Relaxed structures from a DFT study of Co(CH3CH(CH3)NC(CH3)NC(CH3)CH3)(iPr-amd) adsorbed on Co/Si-terminated CoSi(100)

They can include metastable forms and reference structures, such as a clean host or a free molecule. Learned potentials proposed many of the starting structures, and made any amorphous part.

A slab (C16Co65H33N4Si64, net moment 1.4 μB), relaxed in rev-vdW-DF2 with the first 64 atoms held:
182
Lattice="12.4992 0 0 0 12.4992 0 0 0 25" pbc="T T F"
Co 0 2.219 6
Co 6.25 2.219 6
Co 3.125 5.344 6
Co 9.374 5.344 6
Co 0 8.469 6
Co 6.25 8.469 6
Co 3.125 11.594 6
Co 9.374 11.594 6
Si 0.983 0 6.055
Si 7.232 0 6.055
Si 4.107 3.125 6.055
Si 10.357 3.125 6.055
Si 0.983 6.25 6.055
Si 7.232 6.25 6.055
Si 4.107 9.374 6.055
Si 10.357 9.374 6.055
Si 4.687 0.58 6.874
Si 10.937 0.58 6.874
Co 2.468 1.562 6.929
Co 8.718 1.562 6.929
Si 1.562 3.704 6.874
Si 7.812 3.704 6.874
Co 5.593 4.687 6.929
Co 11.842 4.687 6.929
Si 4.687 6.829 6.874
Si 10.937 6.829 6.874
Co 2.468 7.812 6.929
Co 8.718 7.812 6.929
Si 1.562 9.954 6.874
Si 7.812 9.954 6.874
Co 5.593 10.937 6.929
Co 11.842 10.937 6.929
Co 4.687 2.468 8.21
Co 10.937 2.468 8.21
Co 1.562 5.593 8.21
Co 7.812 5.593 8.21
Co 4.687 8.718 8.21
Co 10.937 8.718 8.21
Co 1.562 11.842 8.21
Co 7.812 11.842 8.21
Si 0.58 1.562 8.264
Si 6.829 1.562 8.264
Si 3.704 4.687 8.264
Si 9.954 4.687 8.264
Si 0.58 7.812 8.264
Si 6.829 7.812 8.264
Si 3.704 10.937 8.264
Si 9.954 10.937 8.264
Co 5.344 0 9.139
Co 11.594 0 9.139
Si 3.125 0.983 9.084
Si 9.374 0.983 9.084
Co 2.219 3.125 9.139
Co 8.469 3.125 9.139
Si 0 4.107 9.084
Si 6.25 4.107 9.084
Co 5.344 6.25 9.139
Co 11.594 6.25 9.139
Si 3.125 7.232 9.084
Si 9.374 7.232 9.084
Co 2.219 9.374 9.139
Co 8.469 9.374 9.139
Si 0 10.357 9.084
Si 6.25 10.357 9.084
Co 0.019 2.208 10.432
Co 6.26 2.21 10.419
Co 3.124 5.333 10.429
Co 9.383 5.342 10.428
Co 0.012 8.482 10.427
Co 6.263 8.467 10.42
Co 3.157 11.597 10.418
Co 9.395 11.595 10.427
Si 4.103 3.117 10.476
Si 10.364 3.132 10.481
Si 0.978 6.247 10.491
Si 7.228 6.251 10.49
Si 4.114 9.37 10.489
Si 10.36 9.389 10.505
Si 1.006 12.491 10.478
Si 7.236 12.491 10.487
Si 4.716 0.543 11.325
Si 10.948 0.571 11.313
Co 2.495 1.547 11.335
Co 8.716 1.546 11.305
Si 7.804 3.696 11.301
Co 5.588 4.659 11.294
Co 11.853 4.672 11.317
Si 4.683 6.815 11.299
Si 10.935 6.837 11.299
Co 2.478 7.784 11.302
Co 8.729 7.787 11.309
Si 1.585 9.947 11.292
Si 7.824 9.94 11.303
Co 5.623 10.914 11.312
Co 11.856 10.965 11.349
Si 1.56 3.683 11.355
Co 4.706 2.447 12.572
Co 10.949 2.456 12.581
Co 1.573 5.612 12.612
Co 7.835 5.608 12.603
Co 4.734 8.724 12.604
Co 10.981 8.758 12.625
Co 1.651 11.853 12.603
Co 7.875 11.856 12.612
Si 0.627 1.481 12.706
Si 6.818 1.516 12.82
Si 3.692 4.633 12.82
Si 9.965 4.675 12.809
Si 3.762 10.922 12.831
Si 0.613 7.802 12.864
Si 6.856 7.784 12.875
Si 10.015 10.934 12.887
Si 9.416 0.949 13.418
Co 8.435 3.067 13.428
Si 6.291 4.049 13.431
Co 5.305 6.181 13.402
Co 11.546 6.248 13.413
Co 2.229 9.329 13.391
Co 8.472 9.329 13.403
Si 0.123 10.309 13.442
Si 0 4.174 13.543
Si 3.2 7.189 13.461
Si 9.447 7.206 13.475
Si 6.362 10.281 13.479
Si 3.24 0.928 13.574
Co 2.214 3.01 13.566
Co 5.37 12.34 13.561
Co 11.6 12.445 13.638
Co 0.077 2.249 14.726
H 8.817 3.785 15.136
N 3.563 0.961 15.351
H 2.013 5 15.366
C 4.724 0.028 15.499
N 11.936 0.395 15.509
N 2.59 3.049 15.506
H 3.455 10.749 15.665
H 1.223 11.888 15.707
H 6.158 1.651 15.808
H 6.844 0.013 15.896
H 4.488 4.901 15.935
H 11.769 10.196 15.913
C 3.284 2.06 16.083
N 11.078 2.364 16.077
C 5.968 0.625 16.159
C 10.928 1.081 16.219
C 8.818 3.493 16.217
C 2.387 4.364 16.185
C 4.287 11.244 16.196
H 5.119 10.525 16.251
H 8.246 2.57 16.36
H 10.747 4.358 16.394
H 9.587 11.931 16.401
C 0.346 12.057 16.355
C 10.263 3.416 16.707
H 8.288 4.317 16.72
C 3.676 5.04 16.668
H 0.379 3.899 16.83
H 3.494 6.123 16.752
C 12.283 10.687 16.754
C 9.869 0.329 16.973
H 0.611 10.033 17.07
H 8.974 0.932 17.151
C 1.279 4.378 17.238
H 3.947 11.452 17.231
H 5.907 0.635 17.266
H 1.16 1.327 17.334
C 3.758 2.108 17.514
H 1.03 5.422 17.486
C 0.808 0.321 17.599
H 4.743 2.588 17.592
H 4.018 4.685 17.65
H 11.572 10.757 17.591
H 3.841 1.092 17.913
H 10.251 12.495 17.951
H 3.06 2.668 18.142
H 1.632 12.276 18.084
C 10.336 3.341 18.239
H 1.547 3.868 18.176
H 12.497 0.427 18.339
H 9.769 2.488 18.636
H 11.378 3.251 18.577
H 9.912 4.259 18.672

A slab (C16Co65H33N4Si64), relaxed in rev-vdW-DF2 with the first 64 atoms held:
182
Lattice="12.4992 0 0 0 12.4992 0 0 0 25" pbc="T T F"
Co 0 2.219 6
Co 6.25 2.219 6
Co 3.125 5.344 6
Co 9.374 5.344 6
Co 0 8.469 6
Co 6.25 8.469 6
Co 3.125 11.594 6
Co 9.374 11.594 6
Si 0.983 0 6.055
Si 7.232 0 6.055
Si 4.107 3.125 6.055
Si 10.357 3.125 6.055
Si 0.983 6.25 6.055
Si 7.232 6.25 6.055
Si 4.107 9.374 6.055
Si 10.357 9.374 6.055
Si 4.687 0.58 6.874
Si 10.937 0.58 6.874
Co 2.468 1.562 6.929
Co 8.718 1.562 6.929
Si 1.562 3.704 6.874
Si 7.812 3.704 6.874
Co 5.593 4.687 6.929
Co 11.842 4.687 6.929
Si 4.687 6.829 6.874
Si 10.937 6.829 6.874
Co 2.468 7.812 6.929
Co 8.718 7.812 6.929
Si 1.562 9.954 6.874
Si 7.812 9.954 6.874
Co 5.593 10.937 6.929
Co 11.842 10.937 6.929
Co 4.687 2.468 8.21
Co 10.937 2.468 8.21
Co 1.562 5.593 8.21
Co 7.812 5.593 8.21
Co 4.687 8.718 8.21
Co 10.937 8.718 8.21
Co 1.562 11.842 8.21
Co 7.812 11.842 8.21
Si 0.58 1.562 8.264
Si 6.829 1.562 8.264
Si 3.704 4.687 8.264
Si 9.954 4.687 8.264
Si 0.58 7.812 8.264
Si 6.829 7.812 8.264
Si 3.704 10.937 8.264
Si 9.954 10.937 8.264
Co 5.344 0 9.139
Co 11.594 0 9.139
Si 3.125 0.983 9.084
Si 9.374 0.983 9.084
Co 2.219 3.125 9.139
Co 8.469 3.125 9.139
Si 0 4.107 9.084
Si 6.25 4.107 9.084
Co 5.344 6.25 9.139
Co 11.594 6.25 9.139
Si 3.125 7.232 9.084
Si 9.374 7.232 9.084
Co 2.219 9.374 9.139
Co 8.469 9.374 9.139
Si 0 10.357 9.084
Si 6.25 10.357 9.084
Co 0.025 2.234 10.422
Co 6.272 2.228 10.429
Co 3.131 5.339 10.428
Co 9.397 5.329 10.447
Co 0.007 8.453 10.425
Co 6.255 8.464 10.425
Co 3.139 11.59 10.421
Co 9.393 11.604 10.419
Si 7.239 0.016 10.484
Si 4.112 3.133 10.492
Si 10.374 3.132 10.484
Si 0.971 6.235 10.511
Si 7.238 6.245 10.486
Si 4.102 9.378 10.487
Si 10.358 9.371 10.48
Si 0.988 12.493 10.484
Si 4.701 0.573 11.293
Si 10.956 0.572 11.28
Co 2.501 1.527 11.299
Co 8.724 1.592 11.341
Si 1.579 3.694 11.301
Si 7.827 3.694 11.328
Co 5.602 4.685 11.318
Si 4.682 6.827 11.306
Si 10.947 6.8 11.348
Co 2.466 7.777 11.306
Co 8.724 7.789 11.3
Si 1.56 9.938 11.294
Si 7.811 9.964 11.278
Co 5.604 10.922 11.303
Co 11.854 10.906 11.297
Co 11.841 4.68 11.407
Co 4.756 2.495 12.607
Co 10.996 2.468 12.595
Co 1.586 5.569 12.638
Co 7.828 5.557 12.62
Co 4.709 8.749 12.601
Co 10.953 8.716 12.583
Co 1.615 11.856 12.599
Co 7.859 11.877 12.585
Si 0.624 1.558 12.796
Si 6.882 1.552 12.82
Si 9.947 4.542 12.809
Si 6.833 7.821 12.774
Si 3.726 4.691 12.873
Si 0.581 7.776 12.85
Si 3.736 10.917 12.864
Si 9.994 10.926 12.862
Si 3.24 0.926 13.448
Si 9.505 0.933 13.425
Co 2.264 3.05 13.379
Si 6.282 4.079 13.446
Co 5.336 6.22 13.446
Si 3.192 7.202 13.449
Co 2.188 9.321 13.397
Co 8.429 9.373 13.38
Co 5.35 12.462 13.401
Co 11.611 12.454 13.377
Si 9.357 7.292 13.463
Si 0.086 10.316 13.451
Si 6.328 10.335 13.457
Si 0.119 3.976 13.619
Co 11.63 6.188 13.665
Co 8.411 2.982 13.806
Co 9.429 5.52 14.758
H 6.015 6.954 15.146
H 0.318 1.706 15.279
H 8.245 12.346 15.277
H 6.07 0.769 15.363
N 12.219 3.652 15.489
N 11.201 5.75 15.468
C 12.003 6.906 15.595
H 10.433 8.436 15.624
H 2.319 3.06 15.745
H 8.204 8.081 15.75
N 8.047 2.867 15.802
H 1.373 5.781 15.829
H 1.536 7.547 15.83
H 12.09 9.034 15.812
H 9.653 0.607 16.077
C 0.266 2.424 16.117
N 8.052 5.21 16.094
C 11.408 8.207 16.062
C 8.588 0.368 16.182
C 11.62 4.606 16.155
H 5.339 5.607 16.157
C 5.924 6.536 16.182
C 0.895 6.713 16.161
C 6.253 1.183 16.376
C 7.73 1.583 16.516
H 5.558 2.025 16.499
C 7.71 3.972 16.507
C 1.7 2.678 16.583
C 7.337 6.334 16.753
H 5.363 7.292 16.756
C 8.103 7.649 16.759
H 2.154 1.737 16.93
H 10.827 1.902 16.961
H 8.493 12.14 17.008
H 5.995 0.393 17.1
H 12.101 0.686 17.185
C 11.892 1.766 17.186
H 9.103 7.516 17.19
H 11.318 8.188 17.168
H 0.874 6.745 17.268
H 1.742 3.417 17.4
H 7.555 8.379 17.377
H 7.949 1.765 17.58
C 11.351 4.657 17.63
H 5.977 4.421 17.746
C 6.927 3.876 17.822
H 7.219 6.086 17.818
H 10.48 4.034 17.887
H 11.111 5.69 17.911
H 6.674 2.863 18.123
H 12.09 2.142 18.199
H 12.21 4.312 18.219
H 7.501 4.333 18.644

A slab (C16Co65H33N4Si64, net moment 1 μB), relaxed in rev-vdW-DF2 with the first 64 atoms held:
182
Lattice="12.4992 0 0 0 12.4992 0 0 0 25" pbc="T T F"
Co 0 2.219 6
Co 6.25 2.219 6
Co 3.125 5.344 6
Co 9.374 5.344 6
Co 0 8.469 6
Co 6.25 8.469 6
Co 3.125 11.594 6
Co 9.374 11.594 6
Si 0.983 0 6.055
Si 7.232 0 6.055
Si 4.107 3.125 6.055
Si 10.357 3.125 6.055
Si 0.983 6.25 6.055
Si 7.232 6.25 6.055
Si 4.107 9.374 6.055
Si 10.357 9.374 6.055
Si 4.687 0.58 6.874
Si 10.937 0.58 6.874
Co 2.468 1.562 6.929
Co 8.718 1.562 6.929
Si 1.562 3.704 6.874
Si 7.812 3.704 6.874
Co 5.593 4.687 6.929
Co 11.842 4.687 6.929
Si 4.687 6.829 6.874
Si 10.937 6.829 6.874
Co 2.468 7.812 6.929
Co 8.718 7.812 6.929
Si 1.562 9.954 6.874
Si 7.812 9.954 6.874
Co 5.593 10.937 6.929
Co 11.842 10.937 6.929
Co 4.687 2.468 8.21
Co 10.937 2.468 8.21
Co 1.562 5.593 8.21
Co 7.812 5.593 8.21
Co 4.687 8.718 8.21
Co 10.937 8.718 8.21
Co 1.562 11.842 8.21
Co 7.812 11.842 8.21
Si 0.58 1.562 8.264
Si 6.829 1.562 8.264
Si 3.704 4.687 8.264
Si 9.954 4.687 8.264
Si 0.58 7.812 8.264
Si 6.829 7.812 8.264
Si 3.704 10.937 8.264
Si 9.954 10.937 8.264
Co 5.344 0 9.139
Co 11.594 0 9.139
Si 3.125 0.983 9.084
Si 9.374 0.983 9.084
Co 2.219 3.125 9.139
Co 8.469 3.125 9.139
Si 0 4.107 9.084
Si 6.25 4.107 9.084
Co 5.344 6.25 9.139
Co 11.594 6.25 9.139
Si 3.125 7.232 9.084
Si 9.374 7.232 9.084
Co 2.219 9.374 9.139
Co 8.469 9.374 9.139
Si 0 10.357 9.084
Si 6.25 10.357 9.084
Co 0.011 2.211 10.427
Co 6.264 2.209 10.418
Co 3.134 5.34 10.425
Co 9.383 5.337 10.427
Co 0.018 8.484 10.428
Co 6.264 8.468 10.426
Co 3.149 11.606 10.429
Co 9.392 11.589 10.43
Si 0.996 0.008 10.496
Si 4.106 3.115 10.477
Si 10.358 3.122 10.486
Si 7.231 6.246 10.496
Si 0.983 6.251 10.48
Si 4.117 9.38 10.492
Si 10.357 9.377 10.492
Si 7.233 12.492 10.488
Si 4.704 0.548 11.335
Si 10.954 0.572 11.326
Co 8.731 1.534 11.298
Co 2.472 1.56 11.348
Si 1.572 3.69 11.325
Si 7.811 3.689 11.299
Co 5.603 4.655 11.302
Co 11.849 4.664 11.303
Si 4.694 6.821 11.299
Si 10.937 6.814 11.303
Co 2.483 7.8 11.303
Co 8.733 7.781 11.316
Si 7.82 9.939 11.307
Si 1.602 9.968 11.29
Co 5.62 10.923 11.32
Co 11.856 10.947 11.345
Co 4.711 2.45 12.572
Co 10.979 2.487 12.609
Co 1.591 5.618 12.594
Co 7.844 5.598 12.615
Co 4.73 8.735 12.611
Co 10.966 8.719 12.607
Co 1.66 11.883 12.643
Co 7.864 11.863 12.617
Si 6.821 1.523 12.812
Si 0.601 1.558 12.819
Si 3.712 4.642 12.786
Si 0.627 7.764 12.832
Si 9.982 10.924 12.829
Si 9.974 4.668 12.865
Si 6.855 7.785 12.862
Si 3.767 10.936 12.862
Si 9.434 0.955 13.43
Co 8.443 3.062 13.407
Co 5.313 6.179 13.403
Co 11.576 6.202 13.423
Si 3.212 7.193 13.45
Co 8.466 9.321 13.415
Co 2.228 9.353 13.416
Si 0.081 10.163 13.363
Co 2.206 3.061 13.549
Si 6.318 4.038 13.461
Si 0.062 4.088 13.451
Si 9.453 7.183 13.487
Si 6.356 10.296 13.497
Si 3.206 0.958 13.592
Co 5.352 12.362 13.588
Co 11.594 12.437 13.602
Co 0.913 11.406 14.912
H 2.128 5.097 15.284
N 3.502 0.99 15.371
C 4.68 0.072 15.521
N 2.656 3.137 15.46
N 11.886 12.444 15.535
H 0.132 1.866 15.71
H 3.418 10.796 15.708
H 6.112 1.712 15.806
H 10.136 2.058 15.848
H 1.592 8.422 15.819
H 6.802 0.08 15.927
H 9.369 11.566 15.944
C 3.262 2.129 16.076
C 2.391 4.44 16.129
C 5.919 0.692 16.169
H 4.51 4.951 16.153
C 4.255 11.295 16.233
H 5.086 10.575 16.292
C 11.461 11.295 16.266
C 12.068 1.176 16.361
N 12.492 10.512 16.405
H 0.288 4.027 16.485
H 11.706 8.573 16.555
H 9.809 9.957 16.586
C 10.037 11.033 16.636
C 10.739 1.832 16.74
C 3.615 5.101 16.778
H 3.437 6.186 16.837
C 1.341 8.547 16.886
C 1.154 4.433 17.028
C 12.474 9.197 17.057
H 5.848 0.72 17.274
H 10.934 2.78 17.264
H 0.905 5.467 17.313
H 3.915 11.513 17.267
H 1.358 0.404 17.352
H 10.148 1.195 17.416
H 1.355 7.558 17.364
H 2.121 9.171 17.35
C 3.672 2.164 17.529
C 0.402 0.881 17.612
H 4.652 2.644 17.66
H 9.817 11.383 17.659
H 3.828 4.745 17.795
H 3.734 1.145 17.924
H 1.291 3.858 17.955
H 0.607 1.817 18.147
H 2.944 2.721 18.126
H 12.363 0.212 18.302
C 12.134 9.336 18.545
H 11.14 9.769 18.713
H 12.158 8.347 19.025
H 0.382 9.976 19.041
